Relaxed structures from a DFT study of these cases:
- a 2-atom Al cluster on Ru(0001)
- a single Al adatom on Ru(0001)
- a 3-atom Al cluster on Ru(0001)
- a 4-atom Al cluster on Ru(0001)
- a 5-atom Al cluster on Ru(0001)
- a 6-atom Al cluster on Ru(0001)

They can include metastable forms and reference structures, such as a clean host or a free molecule. Learned potentials proposed many of the starting structures, and made any amorphous part.

A slab (Al6Ru64), relaxed in r2SCAN+rVV10 with the first 32 atoms held:
70
Lattice="10.7864 0 0 5.3932 9.3413 0 0 0 24.9" pbc="T T F"
Ru 0 0 2
Ru 2.697 0 2
Ru 5.393 0 2
Ru 8.09 0 2
Ru 1.348 2.335 2
Ru 4.045 2.335 2
Ru 6.742 2.335 2
Ru 9.438 2.335 2
Ru 2.697 4.671 2
Ru 5.393 4.671 2
Ru 8.09 4.671 2
Ru 10.786 4.671 2
Ru 4.045 7.006 2
Ru 6.742 7.006 2
Ru 9.438 7.006 2
Ru 12.135 7.006 2
Ru 2.697 1.557 4.127
Ru 5.393 1.557 4.127
Ru 8.09 1.557 4.127
Ru 10.786 1.557 4.127
Ru 4.045 3.892 4.127
Ru 6.742 3.892 4.127
Ru 9.438 3.892 4.127
Ru 12.135 3.892 4.127
Ru 5.393 6.228 4.127
Ru 8.09 6.228 4.127
Ru 10.786 6.228 4.127
Ru 13.483 6.228 4.127
Ru 6.742 8.563 4.127
Ru 9.438 8.563 4.127
Ru 12.135 8.563 4.127
Ru 14.831 8.563 4.127
Ru 2.691 -0.001 6.222
Ru 5.395 0.012 6.233
Ru 8.089 0 6.24
Ru 1.365 2.345 6.243
Ru 6.74 2.344 6.237
Ru 9.441 2.345 6.243
Ru 10.783 4.667 6.221
Ru 4.051 7.001 6.237
Ru 9.441 7.008 6.246
Ru 12.146 7.002 6.233
Ru 5.403 9.339 6.242
Ru 4.05 2.353 6.253
Ru 2.714 4.666 6.253
Ru 5.398 4.673 6.272
Ru 8.088 4.667 6.25
Ru 6.737 7.006 6.25
Ru 2.767 1.514 8.323
Ru 5.394 1.556 8.305
Ru 10.805 1.568 8.342
Ru 4.039 3.889 8.326
Ru 6.752 3.899 8.315
Ru 9.438 3.941 8.341
Ru 12.133 3.975 8.322
Ru 5.404 6.234 8.315
Ru 8.095 6.231 8.306
Ru 10.798 6.22 8.297
Ru 13.482 6.229 8.305
Ru 6.784 8.538 8.341
Ru 12.075 8.528 8.31
Ru 9.437 8.577 8.298
Ru 8.077 1.571 8.352
Ru 14.837 8.545 8.352
Al 1.58 2.47 10.299
Al 13.302 9.237 10.314
Al 9.372 2.392 10.376
Al 5.409 9.256 10.376
Al 11.138 1.76 12.4
Al 9.023 0.539 12.509

A slab (Al6Ru64), relaxed in RPBE with the first 32 atoms held:
70
Lattice="10.9376 0 0 5.4688 9.4723 0 0 0 25.2491" pbc="T T F"
Ru 0 0 2.028
Ru 2.735 0 2.028
Ru 5.469 0 2.028
Ru 8.203 0 2.028
Ru 1.367 2.368 2.028
Ru 4.102 2.368 2.028
Ru 6.837 2.368 2.028
Ru 9.57 2.368 2.028
Ru 2.735 4.737 2.028
Ru 5.469 4.737 2.028
Ru 8.203 4.737 2.028
Ru 10.937 4.737 2.028
Ru 4.102 7.104 2.028
Ru 6.836 7.104 2.028
Ru 9.57 7.104 2.028
Ru 12.305 7.104 2.028
Ru 2.735 1.579 4.185
Ru 5.469 1.579 4.185
Ru 8.203 1.579 4.185
Ru 10.937 1.579 4.185
Ru 4.102 3.947 4.185
Ru 6.836 3.947 4.185
Ru 9.57 3.947 4.185
Ru 12.305 3.947 4.185
Ru 5.469 6.315 4.185
Ru 8.203 6.315 4.185
Ru 10.937 6.315 4.185
Ru 13.672 6.315 4.185
Ru 6.837 8.683 4.185
Ru 9.57 8.683 4.185
Ru 12.305 8.683 4.185
Ru 15.039 8.683 4.185
Ru 5.47 0.001 6.302
Ru 10.937 0.001 6.303
Ru 1.373 2.373 6.329
Ru 4.095 2.373 6.33
Ru 6.824 2.375 6.317
Ru 9.582 2.375 6.318
Ru 2.734 4.736 6.285
Ru 5.461 4.739 6.329
Ru 8.203 4.735 6.303
Ru 10.945 4.739 6.329
Ru 4.1 7.096 6.33
Ru 6.837 7.105 6.343
Ru 9.568 7.105 6.343
Ru 12.306 7.096 6.33
Ru 8.203 9.47 6.343
Ru 13.672 9.459 6.317
Ru 2.734 1.567 8.429
Ru 8.203 1.579 8.422
Ru 5.478 6.32 8.429
Ru 8.204 6.332 8.412
Ru 10.928 6.32 8.429
Ru 6.851 8.675 8.412
Ru 9.556 8.675 8.412
Ru 5.434 1.55 8.461
Ru 10.974 1.549 8.462
Ru 4.079 3.96 8.452
Ru 6.843 3.992 8.461
Ru 9.563 3.993 8.462
Ru 12.328 3.96 8.453
Ru 13.672 6.288 8.452
Ru 12.262 8.667 8.461
Ru 15.082 8.666 8.462
Al 6.782 0.759 10.535
Al 9.621 0.759 10.535
Al 5.452 3.166 10.458
Al 8.202 3.217 10.535
Al 10.952 3.166 10.457
Al 13.67 7.876 10.458

A slab (Al6Ru64), relaxed in PBEsol with the first 32 atoms held:
70
Lattice="10.7644 0 0 5.3822 9.3222 0 0 0 24.8492" pbc="T T F"
Ru 0 0 1.996
Ru 2.692 0 1.996
Ru 5.382 0 1.996
Ru 8.073 0 1.996
Ru 1.345 2.33 1.996
Ru 4.037 2.33 1.996
Ru 6.728 2.33 1.996
Ru 9.419 2.33 1.996
Ru 2.692 4.662 1.996
Ru 5.382 4.662 1.996
Ru 8.073 4.662 1.996
Ru 10.764 4.662 1.996
Ru 4.037 6.992 1.996
Ru 6.728 6.992 1.996
Ru 9.419 6.992 1.996
Ru 12.11 6.992 1.996
Ru 2.692 1.554 4.119
Ru 5.382 1.554 4.119
Ru 8.073 1.554 4.119
Ru 10.764 1.554 4.119
Ru 4.037 3.884 4.119
Ru 6.728 3.884 4.119
Ru 9.419 3.884 4.119
Ru 12.11 3.884 4.119
Ru 5.382 6.215 4.119
Ru 8.073 6.215 4.119
Ru 10.764 6.215 4.119
Ru 13.456 6.215 4.119
Ru 6.728 8.546 4.119
Ru 9.419 8.546 4.119
Ru 12.11 8.546 4.119
Ru 14.801 8.546 4.119
Ru 5.383 0.001 6.208
Ru 10.764 0.001 6.208
Ru 1.352 2.334 6.229
Ru 4.03 2.334 6.229
Ru 6.718 2.336 6.218
Ru 9.428 2.336 6.218
Ru 2.691 4.661 6.191
Ru 5.376 4.665 6.229
Ru 8.073 4.66 6.208
Ru 10.771 4.665 6.229
Ru 4.037 6.985 6.229
Ru 6.729 6.992 6.243
Ru 9.418 6.992 6.243
Ru 12.11 6.985 6.229
Ru 8.073 9.321 6.243
Ru 13.456 9.311 6.218
Ru 2.691 1.542 8.303
Ru 5.348 1.527 8.33
Ru 10.799 1.527 8.33
Ru 8.073 1.554 8.298
Ru 4.013 3.898 8.319
Ru 6.734 3.928 8.33
Ru 9.413 3.928 8.33
Ru 12.134 3.899 8.319
Ru 5.392 6.221 8.302
Ru 8.074 6.234 8.286
Ru 10.754 6.221 8.303
Ru 13.455 6.187 8.319
Ru 6.744 8.537 8.286
Ru 9.403 8.536 8.286
Ru 12.069 8.529 8.33
Ru 14.842 8.529 8.33
Al 5.354 3.124 10.302
Al 10.793 3.124 10.302
Al 13.455 7.736 10.302
Al 6.665 0.741 10.378
Al 9.482 0.741 10.378
Al 8.073 3.181 10.378

A slab (Al6Ru64), relaxed in RPBE with the first 32 atoms held:
70
Lattice="10.9376 0 0 5.4688 9.4723 0 0 0 25.2491" pbc="T T F"
Ru 0 0 2.028
Ru 2.735 0 2.028
Ru 5.469 0 2.028
Ru 8.203 0 2.028
Ru 1.367 2.368 2.028
Ru 4.102 2.368 2.028
Ru 6.837 2.368 2.028
Ru 9.57 2.368 2.028
Ru 2.735 4.737 2.028
Ru 5.469 4.737 2.028
Ru 8.203 4.737 2.028
Ru 10.937 4.737 2.028
Ru 4.102 7.104 2.028
Ru 6.836 7.104 2.028
Ru 9.57 7.104 2.028
Ru 12.305 7.104 2.028
Ru 2.735 1.579 4.185
Ru 5.469 1.579 4.185
Ru 8.203 1.579 4.185
Ru 10.937 1.579 4.185
Ru 4.102 3.947 4.185
Ru 6.836 3.947 4.185
Ru 9.57 3.947 4.185
Ru 12.305 3.947 4.185
Ru 5.469 6.315 4.185
Ru 8.203 6.315 4.185
Ru 10.937 6.315 4.185
Ru 13.672 6.315 4.185
Ru 6.837 8.683 4.185
Ru 9.57 8.683 4.185
Ru 12.305 8.683 4.185
Ru 15.039 8.683 4.185
Ru 5.468 0.009 6.319
Ru 1.38 2.375 6.328
Ru 4.103 2.383 6.339
Ru 6.832 2.374 6.323
Ru 9.569 2.376 6.327
Ru 2.748 4.73 6.339
Ru 8.199 4.731 6.338
Ru 10.931 4.73 6.31
Ru 4.105 7.097 6.323
Ru 6.829 7.103 6.338
Ru 9.57 7.104 6.332
Ru 12.312 7.099 6.319
Ru 5.475 9.467 6.327
Ru 8.195 9.469 6.31
Ru 13.668 9.47 6.325
Ru 5.471 4.737 6.358
Ru 2.803 1.536 8.437
Ru 5.464 1.575 8.417
Ru 4.096 3.944 8.436
Ru 6.845 3.953 8.427
Ru 12.302 4.028 8.437
Ru 5.478 6.32 8.427
Ru 8.205 6.316 8.418
Ru 10.948 6.306 8.41
Ru 13.667 6.313 8.417
Ru 12.243 8.647 8.424
Ru 9.567 8.696 8.41
Ru 8.189 1.593 8.467
Ru 10.948 1.585 8.458
Ru 9.568 3.992 8.455
Ru 6.874 8.658 8.455
Ru 15.045 8.663 8.467
Al 1.567 2.484 10.434
Al 13.499 9.372 10.448
Al 9.493 2.422 10.523
Al 5.477 9.378 10.523
Al 11.282 1.778 12.581
Al 9.128 0.536 12.706

A slab (Al6Ru64), relaxed in PBEsol with the first 32 atoms held:
70
Lattice="10.7644 0 0 5.3822 9.3222 0 0 0 24.8492" pbc="T T F"
Ru 0 0 1.996
Ru 2.692 0 1.996
Ru 5.382 0 1.996
Ru 8.073 0 1.996
Ru 1.345 2.33 1.996
Ru 4.037 2.33 1.996
Ru 6.728 2.33 1.996
Ru 9.419 2.33 1.996
Ru 2.692 4.662 1.996
Ru 5.382 4.662 1.996
Ru 8.073 4.662 1.996
Ru 10.764 4.662 1.996
Ru 4.037 6.992 1.996
Ru 6.728 6.992 1.996
Ru 9.419 6.992 1.996
Ru 12.11 6.992 1.996
Ru 2.692 1.554 4.119
Ru 5.382 1.554 4.119
Ru 8.073 1.554 4.119
Ru 10.764 1.554 4.119
Ru 4.037 3.884 4.119
Ru 6.728 3.884 4.119
Ru 9.419 3.884 4.119
Ru 12.11 3.884 4.119
Ru 5.382 6.215 4.119
Ru 8.073 6.215 4.119
Ru 10.764 6.215 4.119
Ru 13.456 6.215 4.119
Ru 6.728 8.546 4.119
Ru 9.419 8.546 4.119
Ru 12.11 8.546 4.119
Ru 14.801 8.546 4.119
Ru 5.38 0.009 6.221
Ru 1.356 2.336 6.228
Ru 4.039 2.344 6.24
Ru 6.723 2.336 6.226
Ru 9.419 2.337 6.229
Ru 2.704 4.657 6.24
Ru 8.068 4.656 6.238
Ru 10.758 4.657 6.212
Ru 4.039 6.985 6.226
Ru 6.721 6.99 6.238
Ru 9.418 6.991 6.233
Ru 12.117 6.985 6.221
Ru 5.388 9.319 6.229
Ru 8.066 9.319 6.212
Ru 13.452 9.321 6.226
Ru 5.384 4.662 6.259
Ru 2.757 1.51 8.304
Ru 5.379 1.552 8.293
Ru 8.06 1.566 8.336
Ru 10.779 1.562 8.332
Ru 4.03 3.88 8.31
Ru 6.734 3.89 8.301
Ru 9.416 3.931 8.322
Ru 12.105 3.963 8.304
Ru 5.39 6.217 8.302
Ru 8.074 6.215 8.292
Ru 10.772 6.208 8.284
Ru 13.452 6.214 8.293
Ru 6.767 8.52 8.322
Ru 12.047 8.509 8.29
Ru 14.805 8.527 8.336
Ru 9.416 8.555 8.284
Al 1.577 2.465 10.283
Al 13.268 9.214 10.295
Al 9.345 2.396 10.365
Al 5.402 9.225 10.365
Al 11.116 1.757 12.393
Al 8.993 0.531 12.506
